Relaxed structures: amorphous SiO2/HfO2 with an oxide layer of 50% Li and 50% Y

Each slab has the added oxide between SiO2 below and HfO2 above. Learned potentials melted, quenched and relaxed it. DFT then relaxed only its middle, for up to 12 steps.

A slab (Hf24Li4O104Si24Y4), relaxed in r2SCAN:
160
Lattice="10.5 0 0 0 10.5 0 0 0 28" pbc="T T F"
O 7.549 8.555 5.1
O 10.416 8.448 5.237
O 9.002 6.321 5.281
O 5.518 10.246 5.444
O 6.22 2.295 5.632
Si 8.935 7.883 5.641
O 3.552 1.296 5.742
O 8.865 1.651 5.825
O 2.024 6.709 5.894
O 2.268 9.375 5.853
O 0.997 1.225 5.97
O 0.493 4.634 6.04
Si 5.123 1.172 6.122
O 8.237 4.099 6.091
Si 1.264 8.144 6.141
Si 6.49 9.203 6.179
Si 7.66 2.62 6.344
Si 9.44 5.14 6.31
Si 2.34 0.419 6.376
Si 10.136 1.412 6.795
Si 1.809 5.321 6.76
O 5.609 8.139 7.034
O 3.163 4.462 7.062
O 8.773 8.165 7.25
O 7.305 10.165 7.227
O 9.89 0.076 7.673
O 0.75 8.021 7.69
O 5.156 1.197 7.76
O 10.246 2.674 7.824
O 9.471 5.821 7.787
O 7.465 2.416 7.948
O 2.434 0.303 7.986
Si 8.641 9.618 7.952
O 1.423 5.681 8.313
O 5.323 3.706 8.46
Si 4.047 4.688 8.454
O 4.529 6.225 8.466
Si 0.167 6.698 8.486
Si 5.025 7.752 8.51
Si 6.013 2.256 8.657
O 3.753 8.69 8.927
Si 2.762 9.892 9.264
Si 10.07 2.497 9.511
O 8.537 9.284 9.486
O 6.152 8.083 9.657
O 3.272 4.324 9.829
O 8.842 1.532 10.043
O 10.275 7.018 9.975
O 1.429 9.345 10.016
O 0.946 1.819 10.076
O 6.172 1.851 10.192
O 3.306 0.523 10.346
O 9.909 3.92 10.273
Si 7.363 8.782 10.49
Si 7.523 1.267 10.973
Si 2.076 1.322 11.105
O 7.065 10.213 11.196
Si 2.929 4.198 11.409
Si 9.66 7.231 11.445
O 8.121 7.702 11.414
Li 4.735 1.505 11.639
Si 1.48 9.087 11.639
O 1.451 4.752 11.702
O 2.872 2.569 11.754
Si 10.373 4.385 11.797
O 0.096 8.379 12.14
O 2.816 8.379 12.052
O 1.472 0.227 12.205
O 9.681 5.809 12.204
O 7.52 2.006 12.362
O 4.027 4.867 12.355
O 10.025 3.278 12.893
O 6.268 8.55 13.226
O 4.549 0.733 13.27
Y 4.123 9.105 13.66
Hf 8.638 2.263 14.02
Li 7.599 9.886 14.23
Hf 4.455 5.215 14.274
O 6.73 5.844 14.334
O 9.559 0.627 14.393
Si 6.425 7.465 14.406
Y 1.207 0.389 14.673
O 2.051 8.943 14.736
Li 1.527 7.091 14.759
O 4.804 7.259 14.794
Hf 4.797 1.431 15.047
O 4.967 3.519 14.98
O 6.958 1.417 15.104
O 2.686 5.49 15.103
O 2.744 1.821 15.315
O 7.647 8.179 15.285
O 8.701 3.305 15.725
O 4.413 10.057 15.768
Y 7.704 5.257 16.283
O 1.063 7.081 16.763
O 1.393 0.214 16.935
Y 2.739 8.759 16.909
Hf 7.725 1.885 17.027
O 1.098 3.564 16.95
Hf 2.147 5.3 17.078
O 6.332 6.946 17.076
O 6.694 3.613 17.246
O 7.037 10.4 17.223
Hf 2.418 2.158 17.29
Hf 7.751 8.416 17.31
O 8.874 6.59 17.604
O 3.545 6.678 17.636
O 4.446 1.573 17.664
O 3.511 3.917 17.857
O 9.38 1.525 17.999
O 9.47 9.05 18.113
Hf 5.484 0.015 18.52
Hf 0.077 7.201 18.52
O 4.191 9.044 18.519
Hf 0.176 0.131 18.577
Hf 5.297 3.479 18.631
Hf 5.148 7.124 18.636
Li 0.227 3.446 18.758
O 1.126 5.486 18.957
O 1.334 8.815 19.017
O 1.467 1.726 19.078
O 6.567 1.81 19.062
O 6.035 5.301 19.132
O 6.641 8.684 19.067
O 0.068 0.061 20.706
O 5.317 0.062 20.715
O 0.065 3.569 20.707
O 5.312 3.566 20.717
O 0.065 7.061 20.706
O 5.314 7.063 20.716
O 2.595 0.058 20.905
O 7.842 0.06 20.907
O 2.592 3.557 20.909
O 7.839 3.562 20.912
O 2.592 7.057 20.911
O 7.841 7.06 20.912
Hf 1.482 1.807 21.191
Hf 6.729 1.81 21.2
Hf 1.479 5.308 21.194
Hf 6.727 5.311 21.202
Hf 1.482 8.806 21.191
Hf 6.73 8.811 21.2
Hf 4.065 0.056 22.298
Hf 9.319 0.059 22.292
Hf 4.063 3.556 22.301
Hf 9.317 3.561 22.294
Hf 4.064 7.056 22.301
Hf 9.318 7.059 22.295
O 0.112 1.812 22.66
O 2.918 1.805 22.722
O 5.36 1.81 22.672
O 8.173 1.81 22.722
O 0.111 5.313 22.668
O 2.917 5.305 22.724
O 5.358 5.311 22.675
O 8.17 5.31 22.725
O 0.112 8.809 22.663
O 2.918 8.809 22.722
O 5.36 8.809 22.672
O 8.172 8.812 22.723

A slab (Hf24Li4O104Si24Y4), relaxed in r2SCAN:
160
Lattice="10.5 0 0 0 10.5 0 0 0 28" pbc="T T F"
O 5.884 4.93 5.107
O 6.747 2.186 5.193
O 7.482 9.965 5.259
O 4.007 6.961 5.391
O 6.456 7.503 5.405
O 4.28 2.982 5.556
O 2.08 8.963 5.599
O 2.395 1.121 5.675
O 1.597 6.34 5.729
Si 5.82 3.424 5.763
O 1.711 3.65 5.759
Si 5.43 6.338 5.835
Si 7.099 0.85 6.059
Si 2.645 7.499 6.081
O 8.898 7.745 6.118
Si 7.484 8.54 6.071
Si 2.865 2.581 6.196
O 9.919 5.189 6.178
Si 1.023 4.974 6.37
Si 1.762 10.338 6.43
O 0.201 0.15 6.759
O 5.765 0.5 6.959
Si 9.241 6.435 7.008
O 8.332 1.097 7.079
O 6.34 3.605 7.304
O 5.428 6.012 7.45
O 7.07 8.876 7.619
O 7.943 5.783 7.699
O 2.886 7.628 7.685
O 3.097 2.569 7.795
Si 9.657 0.679 7.89
O 2.472 10.2 7.873
O 1.308 4.886 7.972
Si 6.574 5.019 8.086
O 10.321 6.966 8.129
Si 6.027 9.979 8.21
Si 3.154 8.936 8.607
O 10.076 2.051 8.684
O 4.735 9.194 8.738
Li 3.313 5.704 8.814
O 9.436 9.953 8.906
Si 0.578 5.866 9.1
Si 3.004 2.629 9.409
O 6.562 0.373 9.468
O 6.305 5.046 9.65
O 3.884 3.997 9.699
O 1.868 6.38 9.943
O 1.534 2.835 10.018
O 3.536 1.298 10.147
O 10.101 5.151 10.137
O 2.815 8.72 10.141
Si 0.158 2.002 10.214
O 0.35 8.333 10.517
Si 9.872 9.63 10.46
O 6.006 2.77 10.627
Si 5.272 4.18 10.574
O 0.278 0.494 10.788
Si 6.456 1.245 10.862
Si 1.779 7.74 10.903
O 9.766 2.84 11.268
O 8.708 9.22 11.404
Si 10.126 4.404 11.613
O 5.265 0.559 11.789
Si 3.707 1.097 11.802
O 7.684 1.084 11.82
O 4.915 5.036 11.861
O 3.444 2.549 12.444
O 0.994 4.432 12.412
O 8.808 4.908 12.392
O 2.133 7.467 12.415
O 4.952 8.263 12.544
Y 6.946 9.423 12.553
O 2.91 10.441 12.567
O 7.364 7.164 12.773
Li 8.543 2.118 13.066
Hf 5.428 6.418 13.181
Si 8.169 5.936 13.479
Hf 3.275 8.778 13.613
Hf 2.389 3.712 13.772
O 6.856 5.237 14.161
O 9.328 6.347 14.511
O 4.058 6.737 14.524
O 1.259 9.022 14.461
O 7.059 9.744 14.577
O 1.717 2.252 14.806
O 1.71 5.509 14.771
O 9.014 1.857 14.877
Hf 0.67 7.197 15
O 3.97 3.987 15.071
Y 0.342 0.638 15.17
Li 5.92 4.091 15.278
O 4.246 9.283 15.277
Hf 3.27 5.655 16.194
Hf 6.249 9.606 16.291
O 7.179 3.925 16.647
O 10.194 7.419 16.644
O 2.258 7.466 16.633
O 7.031 7.585 16.647
O 1.926 0.222 16.782
Hf 8.438 2.222 16.774
Y 3.154 2.2 16.888
Y 8.702 5.773 16.942
O 2.204 4.202 17.029
O 7.252 0.572 17.066
O 4.616 0.309 17.234
O 10.042 1.08 17.18
O 9.798 3.807 17.238
Hf 3.359 9.284 17.187
O 5.027 5.722 17.292
Si 5.999 6.97 17.763
O 5.051 8.28 17.936
O 4.714 2.855 18.162
Hf 0.743 0.319 18.535
Hf 6.193 3.985 18.454
Hf 0.84 4.251 18.488
Hf 0.716 7.513 18.471
Li 5.874 1.119 18.557
O 10.01 5.916 18.695
O 7.033 6.031 18.699
O 10.153 9.216 18.72
O 1.74 2.306 18.808
O 7.503 2.553 18.901
O 2.24 9.284 18.905
O 2.063 5.928 18.951
O 6.176 0.647 20.579
O 0.925 0.65 20.577
O 0.921 4.138 20.588
O 6.172 4.137 20.581
O 0.923 7.636 20.577
O 6.174 7.638 20.575
O 3.449 0.64 20.768
O 8.7 0.644 20.776
O 3.446 4.136 20.782
O 8.697 4.141 20.785
O 3.446 7.634 20.766
O 8.697 7.642 20.773
Hf 2.33 2.388 21.067
Hf 7.581 2.391 21.069
Hf 2.329 5.885 21.067
Hf 7.582 5.89 21.064
Hf 2.334 9.388 21.055
Hf 7.584 9.392 21.063
Hf 4.915 0.637 22.159
Hf 10.169 0.641 22.162
Hf 4.917 4.135 22.164
Hf 10.165 4.14 22.171
Hf 4.914 7.635 22.154
Hf 10.166 7.641 22.16
O 0.957 2.387 22.541
O 6.205 2.389 22.539
O 0.956 5.892 22.538
O 6.205 5.889 22.531
O 0.957 9.392 22.522
O 6.205 9.388 22.526
O 3.766 2.383 22.593
O 9.018 2.39 22.598
O 3.767 5.89 22.59
O 9.016 5.895 22.592
O 3.767 9.385 22.58
O 9.018 9.391 22.591

A slab (Hf24Li4O104Si24Y4), relaxed in r2SCAN:
160
Lattice="10.5 0 0 0 10.5 0 0 0 28" pbc="T T F"
O 0.84 8.941 5.029
O 9.098 7.178 5.271
O 5.346 7.885 5.348
O 3.725 9.862 5.292
O 8.989 4.465 5.533
O 6.382 10.398 5.482
O 1.665 0.791 5.595
O 8.192 1.866 5.688
O 4.191 5.452 5.724
O 6.791 5.821 5.748
Si 2.143 9.735 5.733
O 2.261 3.598 5.76
Si 9.937 8.491 5.808
Si 5.168 9.394 5.915
O 8.937 9.77 5.897
Si 8.383 5.905 6.018
Si 5.375 6.476 6.146
Si 7.77 0.373 6.196
Si 1.586 2.216 6.358
Si 9.028 3.075 6.385
O 0.037 2.566 6.564
Si 2.922 4.879 6.552
O 1.899 6.135 6.791
O 2.336 8.826 7.094
O 10.449 7.977 7.262
O 5.347 9.317 7.544
O 8.534 5.994 7.643
Si 1.474 7.513 7.57
O 2.355 1.893 7.744
O 5.153 6.781 7.743
O 7.542 0.557 7.792
O 8.458 3.424 7.883
O 3.437 4.273 7.982
Si 5.214 8.133 8.659
Si 2.932 2.97 8.797
Si 8.52 4.809 8.753
O 1.713 7.193 9.114
Si 7.42 10.177 9.219
O 6.689 8.644 9.341
O 7.014 4.868 9.397
O 4.202 2.186 9.522
O 3.953 8.339 9.68
O 8.96 10.077 9.829
O 9.639 5.027 9.861
O 1.862 3.328 9.957
O 1.252 9.546 10.018
O 6.428 0.665 10.052
Si 2.32 8.287 10.149
Si 5.301 1.669 10.599
O 0.252 1.383 10.664
Si 10.396 10.301 10.651
Si 6.595 4.508 10.888
O 6.032 3.011 11.177
Si 1.097 2.652 11.252
Si 9.531 4.916 11.499
O 2.341 7.721 11.635
O 5.543 5.432 11.658
O 7.951 4.59 11.803
Li 4.274 7.093 11.766
O 4.674 0.994 11.928
O 10.491 3.689 11.875
O 10.231 9.755 12.169
O 9.849 6.269 12.263
O 2.076 2.367 12.475
Li 6.863 6.62 12.53
O 5.611 7.974 12.638
Y 0.534 7.862 12.912
Si 4.478 0.627 13.482
Y 5.596 4.065 13.538
O 3.125 10.267 13.678
Li 9.982 0.176 13.897
O 7.037 2.567 13.936
Si 5.733 8.565 14.073
O 5.713 10.219 14.11
O 3.703 4.746 14.286
O 6.867 5.687 14.346
O 4.377 1.931 14.473
O 2.165 7.672 14.475
Y 2.265 2.845 14.555
O 7.276 8.251 14.729
O 0.045 8.95 14.932
O 1.202 4.738 15.146
O 1.1 1.008 15.242
Si 7.897 2.569 15.245
O 4.742 7.942 15.209
Hf 2.027 9.658 15.192
O 8.824 1.224 15.361
O 8.906 3.825 15.413
Hf 2.745 6.047 15.354
Si 7.436 6.735 15.389
Li 7.605 10.069 15.475
O 8.989 6.594 15.954
Hf 10.197 4.744 16.512
O 6.847 2.618 16.584
O 3.51 9.856 16.679
O 3.193 2.975 16.797
O 6.557 6.755 16.801
Hf 10.229 0.961 16.903
Y 4.814 1.38 16.881
O 0.971 6.545 16.928
Hf 10.132 8.165 17
O 8.895 9.799 17.005
O 6.169 9.912 17
O 0.398 2.923 17.143
O 3.663 6.382 17.13
O 0.998 9.767 17.102
Hf 4.94 8.205 17.234
O 8.77 4.683 18.133
O 8.76 1.387 18.355
Hf 2.077 2.794 18.405
Hf 7.524 2.981 18.509
Hf 7.533 6.314 18.549
O 8.833 7.808 18.496
Hf 7.511 10.033 18.474
O 3.478 1.191 18.645
Hf 2.23 6.618 18.565
Hf 2.424 9.992 18.567
O 3.553 8.287 18.76
O 0.944 1.091 18.895
O 6.279 1.255 18.937
O 1.459 4.716 18.917
O 6.31 4.64 19.012
O 0.968 8.167 18.978
O 6.265 8.165 18.954
O 2.191 2.924 20.634
O 7.439 2.936 20.626
O 2.193 6.43 20.633
O 7.442 6.422 20.625
O 2.189 9.927 20.634
O 7.437 9.923 20.625
O 4.913 2.929 20.82
O 10.165 2.929 20.82
O 4.916 6.427 20.818
O 10.168 6.43 20.825
O 4.912 9.929 20.821
O 10.163 9.929 20.82
Hf 0.782 1.178 21.116
Hf 6.029 1.179 21.109
Hf 0.785 4.678 21.116
Hf 6.036 4.678 21.111
Hf 0.784 8.179 21.118
Hf 6.031 8.178 21.108
Hf 3.45 2.926 22.216
Hf 8.697 2.928 22.21
Hf 3.453 6.426 22.214
Hf 8.697 6.426 22.212
Hf 3.447 9.926 22.217
Hf 8.695 9.926 22.209
O 2.156 1.177 22.588
O 4.599 1.178 22.641
O 7.406 1.179 22.574
O 9.846 1.178 22.638
O 2.161 4.679 22.586
O 4.603 4.677 22.639
O 7.408 4.68 22.587
O 9.85 4.676 22.64
O 2.159 8.18 22.589
O 4.601 8.176 22.637
O 7.407 8.175 22.578
O 9.848 8.179 22.641

A slab (Hf24Li4O104Si24Y4), relaxed in r2SCAN:
160
Lattice="10.5 0 0 0 10.5 0 0 0 28" pbc="T T F"
O 9.739 0.756 5.084
O 1.187 9.284 5.214
O 9.006 8.667 5.412
O 8.738 3.546 5.511
O 8.251 6.157 5.495
Si 10.173 9.781 5.67
O 3.973 8.956 5.813
O 6.047 0.08 5.929
O 2.245 6.961 5.871
Si 9.345 2.083 5.994
O 5.645 2.652 6.02
O 3.972 4.904 6.02
O 6.487 8.022 6.082
Si 2.411 8.58 6.085
Si 8.047 7.609 6.209
Si 8.325 4.835 6.432
O 3.032 2.526 6.538
Si 5.438 9.182 6.488
Si 6.451 1.424 6.732
O 0.265 2.458 6.661
Si 4.377 3.445 6.652
Si 2.793 5.747 6.799
O 8.058 1.578 6.855
Si 1.647 2.975 7.293
O 1.712 4.614 7.271
O 6.914 4.845 7.279
O 10.213 9.863 7.291
O 9.506 5.06 7.545
O 2.159 9.079 7.621
O 8.411 7.379 7.818
O 3.34 6.514 8.111
O 5.422 9.258 8.131
O 4.755 3.789 8.212
O 0.404 7.352 8.214
Si 0.667 8.96 8.235
O 5.941 1.275 8.265
Si 9.608 6.411 8.443
O 1.731 2.239 8.722
Si 6.05 4.673 8.66
Li 3.499 9.391 8.986
Si 5.636 0.014 9.239
O 5.456 5.969 9.474
O 7.132 3.809 9.584
Si 3.9 6.502 9.632
O 9.814 2.893 9.722
O 0.583 9.441 9.714
O 4.266 0.185 9.952
O 9.349 6.156 9.995
Si 0.864 2.477 10.103
O 7.02 10.124 10.084
O 3.666 7.985 10.35
Si 8.362 3.167 10.47
O 3.013 5.576 10.562
O 0.892 1.146 11.016
O 1.62 3.545 11.006
O 7.979 1.765 11.189
Si 0.509 10.113 11.158
Si 7.881 0.157 11.347
Si 8.822 5.855 11.508
O 8.634 4.244 11.637
O 9.414 10.041 11.606
Si 2.702 4.5 11.728
Si 3.3 8.642 11.872
O 7.453 6.591 11.986
O 1.716 9.292 11.951
O 4.17 3.877 12.067
O 4.514 9.619 12.274
O 5.373 1.638 12.598
O 9.83 6.385 12.637
Li 5.672 6.338 12.686
O 7.072 10.226 12.728
O 3.282 7.553 13.036
Si 5.486 0.118 13.071
O 2.045 5.042 13.071
Si 4.951 3.071 13.254
O 6.238 3.852 13.792
Y 1.155 7.077 13.833
O 10.185 2.826 13.89
Hf 8.159 7.119 13.918
Li 8.998 10.227 14.104
O 9.499 8.434 14.299
O 3.871 2.708 14.429
O 6.119 7.143 14.366
O 4.999 10.454 14.634
Y 8.355 3.127 14.727
Y 1.389 3.59 14.729
O 8.267 5.565 15.119
Li 6.265 5.147 15.193
O 0.619 5.618 15.233
O 8.244 1.008 15.283
Y 4.552 8.205 15.388
O 1.919 1.521 15.722
O 2.481 7.382 15.736
Hf 3.882 1.253 15.872
O 9.947 3.861 16.747
O 6.971 3.968 16.668
O 2.683 4.41 16.705
O 6.796 9.248 16.682
Hf 1.534 6.046 16.924
O 10.223 9.514 16.889
O 3.128 10.05 16.869
Hf 8.238 0.153 17.039
Hf 8.484 5.374 17.146
Hf 1.114 0.475 17.272
O 4.516 2.261 17.445
O 4.657 7.624 17.529
O 10.043 6.622 17.557
O 9.844 1.332 17.815
O 7.11 1.358 18.09
O 7.285 6.615 18.058
O 1.683 2.038 18.439
Hf 6.472 3.146 18.393
Hf 3.131 3.488 18.43
Hf 6.486 8.354 18.416
Hf 10.323 3.121 18.532
O 1.73 7.386 18.476
Hf 10.302 8.342 18.52
Hf 3.263 8.725 18.459
O 8.414 4.129 18.92
O 8.421 9.314 18.888
O 4.881 4.338 19.023
O 1.352 4.546 18.957
O 1.371 9.797 18.963
O 4.943 9.645 19.086
O 3.16 3.208 20.641
O 6.648 3.206 20.644
O 10.135 3.207 20.639
O 3.17 8.46 20.634
O 6.66 8.457 20.639
O 10.15 8.458 20.637
O 3.155 0.487 20.828
O 6.654 0.487 20.837
O 10.151 0.486 20.83
O 3.158 5.735 20.838
O 6.654 5.736 20.843
O 10.152 5.733 20.837
Hf 1.403 4.627 21.121
Hf 4.905 4.622 21.13
Hf 8.4 4.621 21.127
Hf 1.404 9.877 21.114
Hf 4.906 9.873 21.118
Hf 8.402 9.872 21.12
Hf 3.152 1.958 22.223
Hf 6.65 1.959 22.229
Hf 10.147 1.959 22.222
Hf 3.161 7.213 22.222
Hf 6.658 7.213 22.229
Hf 10.156 7.211 22.223
O 1.401 0.818 22.64
O 4.897 0.812 22.645
O 8.402 0.813 22.647
O 1.394 3.257 22.589
O 4.899 3.255 22.607
O 8.393 3.256 22.605
O 1.407 6.071 22.646
O 1.411 8.511 22.586
O 4.911 8.509 22.597
O 8.406 8.508 22.6
O 4.905 6.067 22.654
O 8.409 6.065 22.651

A slab (Hf24Li4O104Si24Y4), relaxed in r2SCAN:
160
Lattice="10.5 0 0 0 10.5 0 0 0 28" pbc="T T F"
O 0.157 7.94 5.141
O 8.508 2.124 5.174
O 2.84 7.321 5.224
O 8 7.351 5.185
O 0.565 1.267 5.328
O 2.162 9.77 5.338
O 5.884 2.443 5.413
O 5.411 6.386 5.389
O 3.276 1.653 5.545
O 7.429 4.682 5.542
O 9.048 9.944 5.54
Si 1.643 8.293 5.721
Si 9.534 1 5.807
Si 7.337 3.072 5.847
Si 9.2 8.319 5.791
Si 6.974 6.236 5.861
Si 1.981 0.748 5.954
Si 3.934 6.487 6.083
O 3.195 5.057 6.308
Si 4.66 1.943 6.363
O 4.979 0.571 7.179
O 1.437 8.235 7.318
O 9.583 1.3 7.41
O 9.196 7.953 7.394
O 7.467 2.858 7.455
O 4.41 3.12 7.452
O 7.012 6.582 7.462
O 4.149 7.168 7.525
O 1.915 0.639 7.599
Si 3.121 4.091 7.596
O 1.792 3.168 7.728
O 7.395 0.229 8.025
Si 8.22 1.629 8.214
Si 5.835 0.018 8.432
Si 8.152 7.243 8.422
O 5.537 9.002 8.635
Si 1.863 1.843 8.691
Si 4.389 7.936 8.881
Si 1.509 8.109 8.929
O 3.159 4.817 9.057
O 8.727 6.059 9.286
O 2.999 8.622 9.356
O 8.102 8.559 9.539
O 0.312 8.961 9.542
O 3.128 1.727 9.654
O 0.577 1.75 9.651
O 1.409 6.63 9.727
O 5.597 0.903 9.775
O 8.47 2.072 9.755
O 5.037 6.951 9.925
Si 2.327 5.388 10.318
Si 9.42 8.977 10.411
Si 9.824 1.558 10.611
Li 9.812 6.188 10.617
Si 4.283 1.303 10.694
O 9.469 0.034 10.962
O 1.259 4.407 11.076
O 6.085 5.022 11.315
Si 4.996 6.209 11.345
Y 6.831 2.856 11.428
O 3.38 5.818 11.483
O 3.958 10.425 11.544
O 4.752 2.49 11.619
O 9.571 7.936 11.636
O 9.821 2.705 11.769
Si 0.166 4.024 12.256
Li 5.496 9.11 12.312
O 1.865 1.283 12.391
O 9.752 5.345 12.453
O 5.539 7.2 12.5
O 2.034 8.938 12.536
O 7.327 1.061 12.555
Si 2.684 10.386 12.598
Y 7.392 5.948 12.992
Y 0.651 7.425 13.034
O 7.163 3.803 13.34
O 0.856 3.693 13.712
Si 7.101 0.445 13.997
O 5.887 9.877 13.986
O 3.166 0.188 14.159
Hf 2.275 2.191 14.167
O 4.006 3.126 14.428
O 8.16 7.448 14.437
O 0.031 8.725 14.658
Hf 5.851 3.553 14.814
O 8.35 10.171 14.76
O 1.152 6.282 14.888
Si 8.979 8.72 15.048
O 6.834 1.673 15.105
O 6.285 5.541 15.106
Li 1.378 9.972 15.142
O 0.977 1.278 15.306
Y 4.483 9.485 15.569
Hf 0.385 4.758 15.666
Li 1.082 7.684 16.082
O 8.984 5.159 16.189
Hf 7.349 6.617 16.394
O 2.46 8.898 16.404
O 1.81 3.451 16.46
O 8.838 8.215 16.621
O 5.904 8.052 16.692
O 5.867 3.251 16.823
O 9.12 2.553 16.984
O 5.45 0.259 17.092
Hf 0.675 1.642 17.23
Hf 7.163 1.645 17.2
O 10.423 10.352 17.482
O 0.483 5.238 17.725
O 2.299 0.829 18.001
O 3.852 5.442 17.999
O 7.267 5.429 18.06
Hf 9.077 4.2 18.187
O 7.677 0.06 18.296
Hf 2.29 4.267 18.346
Hf 2.145 9.418 18.301
Hf 5.456 4.366 18.44
Hf 9.197 9.155 18.425
Hf 5.889 9.25 18.366
O 3.977 8.632 18.82
O 7.382 2.934 18.851
O 0.447 2.97 18.862
O 3.92 3.064 18.904
O 7.472 8.069 18.909
O 0.496 8.238 18.873
O 2.199 4.193 20.509
O 5.696 4.2 20.507
O 9.197 4.194 20.504
O 2.2 9.441 20.508
O 5.697 9.449 20.505
O 9.194 9.445 20.506
O 2.197 1.664 20.701
O 5.696 1.672 20.699
O 9.198 1.667 20.701
O 2.196 6.914 20.702
O 5.697 6.922 20.706
O 9.197 6.917 20.696
Hf 0.448 2.781 20.99
Hf 3.946 2.784 20.99
Hf 7.447 2.785 20.988
Hf 0.447 8.03 20.988
Hf 3.945 8.033 20.992
Hf 7.447 8.035 20.988
Hf 2.196 0.195 22.092
Hf 5.696 0.198 22.089
Hf 9.195 0.196 22.09
Hf 2.196 5.444 22.094
Hf 5.696 5.448 22.093
Hf 9.196 5.447 22.088
O 0.446 1.342 22.52
O 3.946 1.344 22.516
O 7.445 1.346 22.514
O 0.446 4.151 22.462
O 3.948 4.152 22.465
O 7.447 4.153 22.462
O 0.444 6.593 22.517
O 3.944 6.594 22.52
O 7.45 6.595 22.515
O 0.445 9.401 22.459
O 3.948 9.402 22.466
O 7.447 9.403 22.463

A slab (Hf24Li4O104Si24Y4), relaxed in r2SCAN:
160
Lattice="10.5 0 0 0 10.5 0 0 0 29" pbc="T T F"
O 2.934 7.616 5.463
O 2.021 5.082 5.617
O 2.283 10.496 5.831
O 10.009 3.853 5.982
O 4.697 5.555 6.021
Si 3.159 6.142 6.147
O 1.854 2.555 6.237
O 7.084 4.106 6.237
Si 2.674 8.983 6.345
Si 1.091 3.98 6.415
O 6.705 0.15 6.596
Si 2.622 1.268 6.815
O 4.266 1.364 6.803
Si 8.585 3.684 6.828
O 9.384 10.019 6.792
Si 6.032 5.204 6.911
O 4.204 9.258 6.922
Si 5.177 0.056 7.202
O 8.49 2.088 7.172
O 6.965 6.523 7.165
O 1.292 8.655 7.177
Si 8.154 0.487 7.323
O 9.471 7.399 7.395
Si 10.236 8.835 7.588
O 2.877 6.383 7.734
O 1.141 4.42 7.981
O 8.774 4.814 8.009
Si 8.352 6.4 8.027
O 2.164 1.002 8.375
O 5.543 4.683 8.385
Si 2.068 5.465 8.797
O 5.476 10.496 8.765
O 8.065 0.122 8.901
O 10.206 9.215 9.168
O 8.19 6.959 9.546
O 3.23 4.718 9.626
Si 6.688 0.261 9.755
O 1.22 6.351 9.84
Si 4.812 4.862 9.863
Si 2.271 0.785 9.963
O 6.363 1.805 10.169
O 0.663 0.685 10.443
O 3.413 1.886 10.404
O 2.961 9.914 10.539
Si 10.433 9.688 10.669
O 5.309 6.105 10.761
O 5.147 3.682 10.937
Si 4.912 2.1 10.959
Si 8.562 7.531 11.038
O 6.463 9.891 11.081
O 8.988 9.113 11.228
Si 0.869 6.083 11.424
Li 7.305 3.42 11.532
O 0.677 4.456 11.549
O 9.826 6.662 11.611
O 0.939 8.979 11.733
O 7.291 7.168 11.946
Si 2.397 9.641 12.063
Si 6.017 6.165 12.274
O 5.22 1.352 12.38
O 9.399 2.861 12.514
O 1.983 6.496 12.482
Si 6.391 0.114 12.553
O 2.142 0.684 12.625
O 7.824 0.891 12.655
O 6.748 4.769 12.78
Si 0.132 3.875 12.951
Li 8.412 5.744 13.123
O 3.282 8.954 13.163
O 5.031 6.7 13.435
Si 8.905 1.678 13.555
O 1.232 2.929 13.712
O 5.976 9.749 13.772
O 10.249 0.758 13.92
Si 1.329 1.326 13.861
O 10.125 5.03 13.928
Hf 2.927 7.09 14.222
O 8.103 6.945 14.466
O 8.288 2.35 14.836
O 1.091 7.85 14.828
Y 6.463 3.486 14.953
Y 4.273 10.442 14.962
O 2.009 0.769 15.195
Hf 9.854 6.756 15.219
O 3.304 5.546 15.453
Y 6.151 7.231 15.502
O 5.082 1.983 15.577
O 3.842 8.337 15.664
Y 0.445 9.729 15.98
O 6.756 5.176 16.135
Li 0.199 3.944 16.357
O 9.416 8.347 16.378
O 6.669 9.068 16.356
O 9.729 5.557 16.725
O 4.024 0.192 17.154
O 7.072 2.927 17.288
O 1.79 3.637 17.352
Hf 3.227 5.164 17.446
Li 2.401 1.168 17.535
O 1.965 6.836 17.548
O 9.489 0.184 17.643
Hf 5.279 1.73 17.611
Hf 8.059 4.919 17.668
Hf 3.452 8.617 17.728
Hf 8.014 9.031 17.707
O 1.669 9.857 17.721
O 9.627 3.269 17.816
O 4.642 6.718 17.771
O 7.491 6.948 17.985
O 6.8 0.468 18.173
Hf 8.382 1.778 18.341
O 4.689 3.694 18.299
O 5.096 9.032 18.8
Hf 0.828 3.461 19.13
O 10.328 8.448 19.11
Hf 0.898 6.804 19.275
Hf 5.934 7.209 19.32
O 1.873 1.587 19.422
O 2.325 5.019 19.436
Hf 0.48 10.339 19.393
O 7.396 4.541 19.555
O 10.143 5.166 19.617
O 2.726 8.153 19.614
O 4.75 1.484 19.696
O 7.478 8.976 19.717
O 9.81 1.587 19.816
O 7.153 2.011 20.227
Hf 5.62 3.627 20.176
Hf 5.864 10.28 20.3
O 4.905 5.614 20.421
O 7.31 6.778 20.882
O 5.284 8.3 21.072
O 1.757 10.109 21.071
O 1.392 3.465 21.196
O 1.611 6.724 21.211
O 9.768 10.084 21.194
Hf 2.968 1.473 21.333
O 9.654 6.943 21.448
Hf 8.574 1.33 21.485
O 4.017 3.291 21.485
Hf 2.911 5.085 21.51
Hf 8.607 5.152 21.45
Hf 3.2 8.509 21.519
O 9.263 3.248 21.69
O 4.195 10.433 21.757
Hf 8.27 8.452 21.856
O 7.267 10.246 21.854
O 6.698 4.665 22.23
Hf 5.825 6.529 22.309
O 3.829 6.676 22.571
Hf 0.575 10.182 22.784
Hf 0.399 3.297 22.89
Hf 0.514 6.835 22.909
O 1.788 1.514 22.996
O 1.868 8.561 23.149
O 9.783 1.332 23.177
O 1.78 4.94 23.219
O 9.804 5.123 23.23
O 7.1 7.656 23.261
O 9.841 8.593 23.334
